Relaxed structures from a DFT study of the reaction Ru(dmbd)(CO)3 → Ru(dmbd)(CO)2* + CO* (dissociative adsorption; dmbd = 2,3-dimethylbutadiene) on bare Rh(111)

They can include metastable forms and reference structures, such as a clean host or a free molecule. Learned potentials proposed many of the starting structures, and made any amorphous part.

A slab (C9H10O3Rh64Ru, net moment 1.7 μB), relaxed in r2SCAN+rVV10 with the first 32 atoms held:
87
Lattice="10.7142 0 0 -5.3571 9.2788 0 0 0 27.5" pbc="T T F"
Rh 0 1.546 6
Rh 2.679 1.546 6
Rh 5.357 1.546 6
Rh 8.036 1.546 6
Rh -1.339 3.866 6
Rh 1.339 3.866 6
Rh 4.018 3.866 6
Rh 6.696 3.866 6
Rh -2.679 6.186 6
Rh 0 6.186 6
Rh 2.679 6.186 6
Rh 5.357 6.186 6
Rh -4.018 8.506 6
Rh -1.339 8.506 6
Rh 1.339 8.506 6
Rh 4.018 8.506 6
Rh 1.339 0.773 8.187
Rh 4.018 0.773 8.187
Rh 6.696 0.773 8.187
Rh 9.375 0.773 8.187
Rh 0 3.093 8.187
Rh 2.679 3.093 8.187
Rh 5.357 3.093 8.187
Rh 8.036 3.093 8.187
Rh -1.339 5.413 8.187
Rh 1.339 5.413 8.187
Rh 4.018 5.413 8.187
Rh 6.696 5.413 8.187
Rh -2.679 7.732 8.187
Rh 0 7.732 8.187
Rh 2.679 7.732 8.187
Rh 5.357 7.732 8.187
Rh -0.001 0.001 10.331
Rh 2.689 0.014 10.333
Rh 5.362 0.003 10.345
Rh 8.03 0.013 10.331
Rh 1.351 2.319 10.332
Rh 9.368 2.321 10.331
Rh 2.682 4.636 10.335
Rh 8.025 4.638 10.342
Rh 4.021 6.946 10.342
Rh -1.332 6.965 10.33
Rh 6.696 6.955 10.327
Rh 4.03 2.312 10.351
Rh 6.688 2.328 10.372
Rh -0.009 4.635 10.351
Rh 5.366 4.628 10.361
Rh 1.351 6.956 10.354
Rh 0.013 1.537 12.484
Rh 8.073 1.534 12.48
Rh 2.645 1.55 12.496
Rh -1.321 3.879 12.506
Rh 1.323 3.858 12.477
Rh -2.669 6.224 12.473
Rh -0.001 6.171 12.482
Rh 2.658 6.216 12.526
Rh 5.401 6.215 12.489
Rh -4.013 8.509 12.491
Rh 4.03 8.508 12.487
Rh 4 3.878 12.551
Rh -1.36 8.503 12.567
Rh 1.362 8.502 12.555
Rh 5.365 1.575 12.662
Rh 6.762 3.874 12.74
C 0.001 9.24 13.929
C 3.801 4.668 14.372
H -1.856 3.845 14.46
C 7.758 4.017 14.636
H 8.616 1.541 14.734
Ru 5.105 3.278 14.815
O 3.133 5.573 14.787
H 7.644 5.05 14.969
O 0.027 9.077 15.109
C 7.297 3.011 15.606
C 8.039 1.709 15.657
C 3.841 2.271 15.683
H 7.391 0.849 15.812
H 6.041 5.426 16.08
O 3.02 1.644 16.195
H 8.77 1.738 16.475
C 5.61 4.528 16.509
C 6.37 3.328 16.632
H 4.842 4.714 17.251
H 6.099 1.342 17.46
C 6.133 2.383 17.777
H 5.198 2.622 18.281
H 6.943 2.486 18.505

A slab (C9H10O3Rh64Ru, net moment 1.5 μB), relaxed in r2SCAN+rVV10 with the first 32 atoms held:
87
Lattice="10.7142 0 0 -5.3571 9.2788 0 0 0 27.5" pbc="T T F"
Rh 0 1.546 6
Rh 2.679 1.546 6
Rh 5.357 1.546 6
Rh 8.036 1.546 6
Rh -1.339 3.866 6
Rh 1.339 3.866 6
Rh 4.018 3.866 6
Rh 6.696 3.866 6
Rh -2.679 6.186 6
Rh 0 6.186 6
Rh 2.679 6.186 6
Rh 5.357 6.186 6
Rh -4.018 8.506 6
Rh -1.339 8.506 6
Rh 1.339 8.506 6
Rh 4.018 8.506 6
Rh 1.339 0.773 8.187
Rh 4.018 0.773 8.187
Rh 6.696 0.773 8.187
Rh 9.375 0.773 8.187
Rh 0 3.093 8.187
Rh 2.679 3.093 8.187
Rh 5.357 3.093 8.187
Rh 8.036 3.093 8.187
Rh -1.339 5.413 8.187
Rh 1.339 5.413 8.187
Rh 4.018 5.413 8.187
Rh 6.696 5.413 8.187
Rh -2.679 7.732 8.187
Rh 0 7.732 8.187
Rh 2.679 7.732 8.187
Rh 5.357 7.732 8.187
Rh 0.007 0.005 10.334
Rh 2.683 0.007 10.348
Rh 5.358 0.001 10.329
Rh 8.025 0.002 10.336
Rh 9.372 2.322 10.337
Rh 0.001 4.641 10.336
Rh 2.679 4.631 10.335
Rh 5.352 4.634 10.333
Rh -4.014 6.969 10.342
Rh -1.338 6.976 10.341
Rh 1.333 6.97 10.335
Rh 4.018 6.961 10.332
Rh 1.361 2.308 10.374
Rh 4.016 2.31 10.355
Rh 6.679 2.312 10.355
Rh 8.023 4.653 10.369
Rh 8.048 1.546 12.492
Rh -0.028 1.552 12.496
Rh -1.336 3.863 12.493
Rh 1.32 3.891 12.498
Rh 3.989 3.916 12.48
Rh 6.709 3.892 12.5
Rh -2.691 6.157 12.525
Rh 0.011 6.18 12.481
Rh 2.671 6.201 12.491
Rh 5.337 6.198 12.487
Rh -4.074 8.522 12.492
Rh 1.349 8.506 12.497
Rh 4.007 8.51 12.493
Rh 5.381 1.579 12.64
Rh -1.353 8.488 12.566
Rh 2.639 1.58 12.746
C -1.997 8.019 14.333
C 5.338 2.272 14.434
C 2.464 1.896 14.671
O -2.435 7.006 14.799
Ru 4.092 0.592 14.888
O 5.75 3.222 15.011
O 1.755 2.511 15.378
H 1.093 8.339 15.541
C 0.144 8.583 16.013
H 7.415 1.165 16.189
H -0.439 7.725 16.32
C 3.048 0.122 16.738
C 5.428 0.544 16.697
H 2.041 0.505 16.852
H -2.214 8.337 16.917
C 6.68 1.31 16.982
C 4.12 1.011 17.056
H 6.521 2.375 17.123
H 4.498 3.133 17.233
H 2.853 2.629 17.639
C 3.902 2.347 17.696
H 7.108 0.9 17.902
H 4.182 2.293 18.753

A slab (C9H10O3Rh64Ru, net moment 1.5 μB), relaxed in r2SCAN+rVV10 with the first 32 atoms held:
87
Lattice="10.7142 0 0 -5.3571 9.2788 0 0 0 27.5" pbc="T T F"
Rh 0 1.546 6
Rh 2.679 1.546 6
Rh 5.357 1.546 6
Rh 8.036 1.546 6
Rh -1.339 3.866 6
Rh 1.339 3.866 6
Rh 4.018 3.866 6
Rh 6.696 3.866 6
Rh -2.679 6.186 6
Rh 0 6.186 6
Rh 2.679 6.186 6
Rh 5.357 6.186 6
Rh -4.018 8.506 6
Rh -1.339 8.506 6
Rh 1.339 8.506 6
Rh 4.018 8.506 6
Rh 1.339 0.773 8.187
Rh 4.018 0.773 8.187
Rh 6.696 0.773 8.187
Rh 9.375 0.773 8.187
Rh 0 3.093 8.187
Rh 2.679 3.093 8.187
Rh 5.357 3.093 8.187
Rh 8.036 3.093 8.187
Rh -1.339 5.413 8.187
Rh 1.339 5.413 8.187
Rh 4.018 5.413 8.187
Rh 6.696 5.413 8.187
Rh -2.679 7.732 8.187
Rh 0 7.732 8.187
Rh 2.679 7.732 8.187
Rh 5.357 7.732 8.187
Rh 8.032 0.004 10.341
Rh 10.71 0 10.336
Rh 4.017 2.314 10.339
Rh 9.374 2.318 10.332
Rh 0.002 4.641 10.336
Rh 2.677 4.632 10.335
Rh 5.366 4.623 10.333
Rh 8.031 4.629 10.336
Rh -4.016 6.956 10.333
Rh -1.331 6.968 10.338
Rh 4.013 6.958 10.33
Rh -2.661 9.272 10.331
Rh 5.367 0.009 10.378
Rh 1.329 2.31 10.361
Rh 6.686 2.314 10.352
Rh 1.339 6.975 10.361
Rh 0.032 1.545 12.532
Rh 2.656 1.515 12.54
Rh 8.056 1.556 12.547
Rh -1.336 3.884 12.481
Rh 1.315 3.885 12.486
Rh 6.719 3.893 12.503
Rh -2.679 6.181 12.494
Rh -0.01 6.176 12.493
Rh 2.691 6.153 12.491
Rh 5.361 6.171 12.491
Rh 4.047 8.448 12.473
Rh -4.005 8.487 12.487
Rh -1.348 8.463 12.504
Rh 4.02 3.888 12.558
Rh 5.365 1.549 12.667
Rh 1.349 8.483 12.704
C 3.909 2.343 13.915
C 8.802 1.148 14.351
C 1.672 8.094 14.625
O 9.942 1.191 14.74
Ru 6.93 0.849 14.791
O 3.688 2.422 15.084
O 1.8 7.131 15.289
H 7.136 3.651 15.504
C 6.668 2.755 15.904
H 5.596 2.815 16.027
C 5.671 0.31 16.504
H 4.885 1.055 16.487
H -1.504 3.166 16.549
H -0.023 8.563 16.592
C 7.477 1.916 16.709
C 6.97 0.611 17.007
H 9.56 1.568 17.221
C 8.823 2.366 17.179
H 3.449 8.812 17.386
H 1.973 7.907 17.728
C 2.431 8.892 17.768
H 8.703 2.77 18.19
H 2.494 9.2 18.816

A slab (C9H10O3Rh64Ru, net moment 0.5 μB), relaxed in r2SCAN+rVV10 with the first 32 atoms held:
87
Lattice="10.7142 0 0 -5.3571 9.2788 0 0 0 27.5" pbc="T T F"
Rh 0 1.546 6
Rh 2.679 1.546 6
Rh 5.357 1.546 6
Rh 8.036 1.546 6
Rh -1.339 3.866 6
Rh 1.339 3.866 6
Rh 4.018 3.866 6
Rh 6.696 3.866 6
Rh -2.679 6.186 6
Rh 0 6.186 6
Rh 2.679 6.186 6
Rh 5.357 6.186 6
Rh -4.018 8.506 6
Rh -1.339 8.506 6
Rh 1.339 8.506 6
Rh 4.018 8.506 6
Rh 1.339 0.773 8.187
Rh 4.018 0.773 8.187
Rh 6.696 0.773 8.187
Rh 9.375 0.773 8.187
Rh 0 3.093 8.187
Rh 2.679 3.093 8.187
Rh 5.357 3.093 8.187
Rh 8.036 3.093 8.187
Rh -1.339 5.413 8.187
Rh 1.339 5.413 8.187
Rh 4.018 5.413 8.187
Rh 6.696 5.413 8.187
Rh -2.679 7.732 8.187
Rh 0 7.732 8.187
Rh 2.679 7.732 8.187
Rh 5.357 7.732 8.187
Rh 0 -0.001 10.339
Rh 2.679 0 10.339
Rh 5.357 0.001 10.342
Rh 8.035 0.001 10.338
Rh -1.34 2.321 10.341
Rh 1.339 2.32 10.339
Rh 4.02 2.319 10.341
Rh 6.695 2.32 10.345
Rh -2.678 4.638 10.345
Rh -0.001 4.639 10.341
Rh 2.679 4.64 10.337
Rh 5.359 4.64 10.345
Rh -1.339 6.958 10.338
Rh 1.339 6.959 10.338
Rh 4.019 6.959 10.342
Rh 6.695 6.957 10.343
Rh 0.002 1.544 12.498
Rh 2.674 1.546 12.497
Rh 5.354 1.542 12.512
Rh 8.039 1.542 12.495
Rh -1.334 3.866 12.509
Rh 1.344 3.866 12.497
Rh 4.012 3.867 12.494
Rh 6.698 3.866 12.512
Rh -2.675 6.19 12.496
Rh 0.001 6.19 12.498
Rh 2.674 6.185 12.497
Rh 5.355 6.191 12.512
Rh -4.017 8.509 12.498
Rh -1.343 8.501 12.497
Rh 1.342 8.502 12.498
Rh 4.016 8.51 12.497
O 5.287 1.514 15.3
O 5.259 6.205 15.309
O -1.188 3.89 15.379
C 5.835 2.437 15.712
C 5.817 5.286 15.717
C 8.443 3.882 15.755
Ru 6.729 3.866 16.613
H 7.333 1.446 18.08
H -3.422 6.288 18.092
C 7.36 2.518 18.239
C 7.337 5.215 18.244
H 4.983 1.335 18.444
H 4.939 6.356 18.459
H 3.977 2.782 18.557
H 8.295 2.883 18.645
C 6.117 3.142 18.607
C 6.106 4.569 18.611
H -2.435 4.866 18.649
H 3.96 4.891 18.573
C 4.899 2.319 18.905
C 4.875 5.369 18.917
H 4.813 2.17 19.986
H 4.793 5.514 19.999

A slab (C9H10O3Rh64Ru, net moment 1.5 μB), relaxed in r2SCAN+rVV10 with the first 32 atoms held:
87
Lattice="10.7142 0 0 -5.3571 9.2788 0 0 0 27.5" pbc="T T F"
Rh 0 1.546 6
Rh 2.679 1.546 6
Rh 5.357 1.546 6
Rh 8.036 1.546 6
Rh -1.339 3.866 6
Rh 1.339 3.866 6
Rh 4.018 3.866 6
Rh 6.696 3.866 6
Rh -2.679 6.186 6
Rh 0 6.186 6
Rh 2.679 6.186 6
Rh 5.357 6.186 6
Rh -4.018 8.506 6
Rh -1.339 8.506 6
Rh 1.339 8.506 6
Rh 4.018 8.506 6
Rh 1.339 0.773 8.187
Rh 4.018 0.773 8.187
Rh 6.696 0.773 8.187
Rh 9.375 0.773 8.187
Rh 0 3.093 8.187
Rh 2.679 3.093 8.187
Rh 5.357 3.093 8.187
Rh 8.036 3.093 8.187
Rh -1.339 5.413 8.187
Rh 1.339 5.413 8.187
Rh 4.018 5.413 8.187
Rh 6.696 5.413 8.187
Rh -2.679 7.732 8.187
Rh 0 7.732 8.187
Rh 2.679 7.732 8.187
Rh 5.357 7.732 8.187
Rh 0.001 0.003 10.332
Rh 2.686 0.017 10.331
Rh 5.36 0.008 10.342
Rh 8.033 0.018 10.329
Rh 1.352 2.321 10.334
Rh 9.365 2.323 10.336
Rh -0.003 4.639 10.335
Rh 2.685 4.636 10.336
Rh -1.334 6.965 10.331
Rh 4.02 6.952 10.34
Rh 6.697 6.953 10.331
Rh 4.029 2.315 10.364
Rh 6.683 2.321 10.374
Rh 5.357 4.63 10.35
Rh 8.021 4.63 10.356
Rh 1.35 6.958 10.354
Rh 0.007 1.546 12.494
Rh 2.641 1.549 12.504
Rh 8.078 1.556 12.497
Rh -1.32 3.866 12.492
Rh 1.319 3.857 12.477
Rh -2.659 6.214 12.486
Rh -0.008 6.161 12.479
Rh 2.651 6.225 12.515
Rh 5.397 6.231 12.484
Rh -4.01 8.513 12.491
Rh 1.378 8.506 12.529
Rh 4.032 8.525 12.487
Rh 4.008 3.871 12.575
Rh -1.364 8.502 12.551
Rh 5.361 1.573 12.715
Rh 6.737 3.874 12.69
C 0.012 9.183 13.905
C 3.822 4.766 14.304
C 7 4.163 14.626
O 3.135 5.682 14.687
Ru 5.16 3.399 14.883
O 0.099 8.871 15.052
O 7.869 4.597 15.294
H 3.066 1.073 16.001
H 6.464 1.211 16.167
C 6.093 2.184 16.46
H 2.094 3.259 16.473
H 4.766 5.681 16.562
C 4.7 2.296 16.736
C 5.146 4.672 16.673
C 3.755 1.134 16.849
H 4.292 0.194 16.907
C 4.194 3.629 16.854
H 2.485 4.926 16.918
H 6.811 2.82 16.963
C 2.737 3.884 17.094
H 6.138 4.609 17.1
H 3.146 1.257 17.748
H 2.508 3.651 18.139

A slab (C9H10O3Rh64Ru, net moment 1.5 μB), relaxed in r2SCAN+rVV10 with the first 32 atoms held:
87
Lattice="10.7142 0 0 -5.3571 9.2788 0 0 0 27.5" pbc="T T F"
Rh 0 1.546 6
Rh 2.679 1.546 6
Rh 5.357 1.546 6
Rh 8.036 1.546 6
Rh -1.339 3.866 6
Rh 1.339 3.866 6
Rh 4.018 3.866 6
Rh 6.696 3.866 6
Rh -2.679 6.186 6
Rh 0 6.186 6
Rh 2.679 6.186 6
Rh 5.357 6.186 6
Rh -4.018 8.506 6
Rh -1.339 8.506 6
Rh 1.339 8.506 6
Rh 4.018 8.506 6
Rh 1.339 0.773 8.187
Rh 4.018 0.773 8.187
Rh 6.696 0.773 8.187
Rh 9.375 0.773 8.187
Rh 0 3.093 8.187
Rh 2.679 3.093 8.187
Rh 5.357 3.093 8.187
Rh 8.036 3.093 8.187
Rh -1.339 5.413 8.187
Rh 1.339 5.413 8.187
Rh 4.018 5.413 8.187
Rh 6.696 5.413 8.187
Rh -2.679 7.732 8.187
Rh 0 7.732 8.187
Rh 2.679 7.732 8.187
Rh 5.357 7.732 8.187
Rh -0.001 0.003 10.332
Rh 2.682 0.018 10.329
Rh 5.354 0.008 10.342
Rh 8.028 0.017 10.331
Rh 1.35 2.323 10.336
Rh 9.362 2.321 10.334
Rh 0.003 4.64 10.336
Rh 8.03 4.636 10.336
Rh 1.334 6.965 10.331
Rh 4.017 6.953 10.331
Rh 6.694 6.952 10.34
Rh 4.031 2.321 10.374
Rh 6.685 2.315 10.364
Rh 2.693 4.63 10.356
Rh 5.357 4.63 10.35
Rh -1.35 6.958 10.354
Rh -0.007 1.546 12.494
Rh 8.073 1.549 12.504
Rh 2.636 1.556 12.497
Rh -1.319 3.857 12.477
Rh 1.32 3.866 12.492
Rh -2.651 6.225 12.516
Rh 0.008 6.161 12.479
Rh 2.659 6.215 12.486
Rh 5.317 6.231 12.484
Rh -4.031 8.525 12.487
Rh -1.377 8.506 12.529
Rh 4.011 8.513 12.491
Rh 6.706 3.871 12.576
Rh 1.364 8.503 12.551
Rh 5.354 1.573 12.714
Rh 3.977 3.874 12.688
C -0.012 9.185 13.906
C 6.893 4.765 14.306
C 3.713 4.167 14.623
O -3.133 5.68 14.688
Ru 5.551 3.401 14.883
O -0.098 8.874 15.052
O 2.843 4.603 15.291
H 7.642 1.073 16.013
H 4.243 1.215 16.165
C 4.613 2.188 16.458
H 8.615 3.251 16.495
H 5.944 5.684 16.561
C 6.006 2.299 16.739
C 5.563 4.676 16.672
H 6.41 0.197 16.915
C 6.949 1.136 16.858
C 6.513 3.631 16.857
H -2.49 4.925 16.915
H 3.894 2.825 16.959
C 7.969 3.886 17.103
H 4.57 4.614 17.095
H 7.553 1.26 17.76
H 8.19 3.667 18.153

A slab (C9H10O3Rh64Ru, net moment 1.5 μB), relaxed in r2SCAN+rVV10 with the first 32 atoms held:
87
Lattice="10.7142 0 0 -5.3571 9.2788 0 0 0 27.5" pbc="T T F"
Rh 0 1.546 6
Rh 2.679 1.546 6
Rh 5.357 1.546 6
Rh 8.036 1.546 6
Rh -1.339 3.866 6
Rh 1.339 3.866 6
Rh 4.018 3.866 6
Rh 6.696 3.866 6
Rh -2.679 6.186 6
Rh 0 6.186 6
Rh 2.679 6.186 6
Rh 5.357 6.186 6
Rh -4.018 8.506 6
Rh -1.339 8.506 6
Rh 1.339 8.506 6
Rh 4.018 8.506 6
Rh 1.339 0.773 8.187
Rh 4.018 0.773 8.187
Rh 6.696 0.773 8.187
Rh 9.375 0.773 8.187
Rh 0 3.093 8.187
Rh 2.679 3.093 8.187
Rh 5.357 3.093 8.187
Rh 8.036 3.093 8.187
Rh -1.339 5.413 8.187
Rh 1.339 5.413 8.187
Rh 4.018 5.413 8.187
Rh 6.696 5.413 8.187
Rh -2.679 7.732 8.187
Rh 0 7.732 8.187
Rh 2.679 7.732 8.187
Rh 5.357 7.732 8.187
Rh 10.709 0.004 10.331
Rh 1.347 2.322 10.331
Rh 4.026 2.318 10.341
Rh -0.002 4.637 10.336
Rh 5.372 4.628 10.329
Rh 8.034 4.629 10.336
Rh -4.015 6.959 10.332
Rh -1.332 6.97 10.335
Rh 1.339 6.966 10.336
Rh 4.013 6.965 10.34
Rh -2.66 9.277 10.331
Rh 5.358 0.013 10.364
Rh 8.027 0.005 10.35
Rh 6.691 2.308 10.374
Rh 9.359 2.311 10.356
Rh 2.683 4.649 10.353
Rh 0.034 1.549 12.485
Rh -1.33 3.883 12.492
Rh 1.314 3.871 12.479
Rh 4.037 3.9 12.528
Rh 6.726 3.898 12.496
Rh 2.699 6.142 12.514
Rh -2.675 6.192 12.493
Rh -0.018 6.172 12.477
Rh 5.381 6.188 12.486
Rh -4.009 8.509 12.493
Rh -1.356 8.472 12.504
Rh 4.077 8.517 12.483
Rh 2.663 1.527 12.551
Rh 1.339 8.494 12.576
Rh 5.381 1.536 12.715
Rh 8.063 1.578 12.691
C 3.942 2.379 13.905
C 2.018 7.883 14.306
C 8.447 1.656 14.628
O 2.467 6.83 14.688
Ru 6.864 0.448 14.884
O 3.715 2.613 15.051
O 9.261 2.188 15.296
H -1.561 9.088 15.988
H 5.621 2.669 16.171
C 6.277 1.86 16.462
H -0.161 7.144 16.474
H 3.281 8.239 16.563
C 5.674 0.598 16.735
C 2.598 9.072 16.674
C 4.195 0.363 16.843
H 3.653 1.299 16.914
H 1.481 6.641 16.902
C 1.217 8.771 16.853
H 7.187 2.161 16.966
H 8.396 0.683 17.102
C 0.708 7.381 17.089
H -1.363 9.042 17.735
H 0.401 7.294 18.137

A slab (C9H10O3Rh64Ru, net moment 1.2 μB), relaxed in r2SCAN+rVV10 with the first 32 atoms held:
87
Lattice="10.7142 0 0 -5.3571 9.2788 0 0 0 27.5" pbc="T T F"
Rh 0 1.546 6
Rh 2.679 1.546 6
Rh 5.357 1.546 6
Rh 8.036 1.546 6
Rh -1.339 3.866 6
Rh 1.339 3.866 6
Rh 4.018 3.866 6
Rh 6.696 3.866 6
Rh -2.679 6.186 6
Rh 0 6.186 6
Rh 2.679 6.186 6
Rh 5.357 6.186 6
Rh -4.018 8.506 6
Rh -1.339 8.506 6
Rh 1.339 8.506 6
Rh 4.018 8.506 6
Rh 1.339 0.773 8.187
Rh 4.018 0.773 8.187
Rh 6.696 0.773 8.187
Rh 9.375 0.773 8.187
Rh 0 3.093 8.187
Rh 2.679 3.093 8.187
Rh 5.357 3.093 8.187
Rh 8.036 3.093 8.187
Rh -1.339 5.413 8.187
Rh 1.339 5.413 8.187
Rh 4.018 5.413 8.187
Rh 6.696 5.413 8.187
Rh -2.679 7.732 8.187
Rh 0 7.732 8.187
Rh 2.679 7.732 8.187
Rh 5.357 7.732 8.187
Rh 2.683 0.004 10.333
Rh 8.03 0.014 10.348
Rh 10.711 0 10.333
Rh 1.345 2.316 10.34
Rh 6.697 2.329 10.342
Rh 9.365 2.314 10.347
Rh -0.003 4.636 10.338
Rh 2.685 4.632 10.349
Rh 5.353 4.624 10.342
Rh 8.038 4.628 10.327
Rh -1.338 6.964 10.339
Rh 1.337 6.963 10.334
Rh 4.02 6.957 10.34
Rh 6.692 6.954 10.332
Rh 5.364 0.016 10.355
Rh 4.03 2.314 10.365
Rh 0.011 1.542 12.493
Rh 2.66 1.51 12.488
Rh -1.327 3.874 12.494
Rh 6.693 3.903 12.511
Rh -2.684 6.177 12.488
Rh -0.033 6.196 12.487
Rh 5.386 6.195 12.495
Rh -4.021 8.498 12.487
Rh -1.357 8.481 12.497
Rh 1.342 8.471 12.486
Rh 4.028 8.483 12.494
Rh 8.062 1.523 12.62
Rh 1.302 3.85 12.563
Rh 4.02 3.867 12.593
Rh 2.673 6.216 12.559
Rh 5.33 1.524 12.658
C 2.633 4.658 13.895
C 5.165 1.179 14.616
C 8.295 1.373 14.59
Ru 6.68 2.524 14.725
O 2.573 4.699 15.083
H -2.274 4.772 15.183
H 6.459 6.072 15.166
O 4.482 0.483 15.275
O 9.097 0.844 15.273
H 4.892 5.383 15.649
C 7.979 3.985 15.775
C 5.938 5.494 15.935
C 6.629 4.189 16.17
H 8.674 3.408 16.373
H 3.912 3.769 16.608
C 5.957 3.059 16.748
C 6.725 1.866 16.831
H 5.968 6.083 16.86
H 6.195 0.952 17.072
H 7.765 1.878 17.127
H 4.096 2.11 17.198
C 4.534 3.107 17.204
H 4.516 3.468 18.238
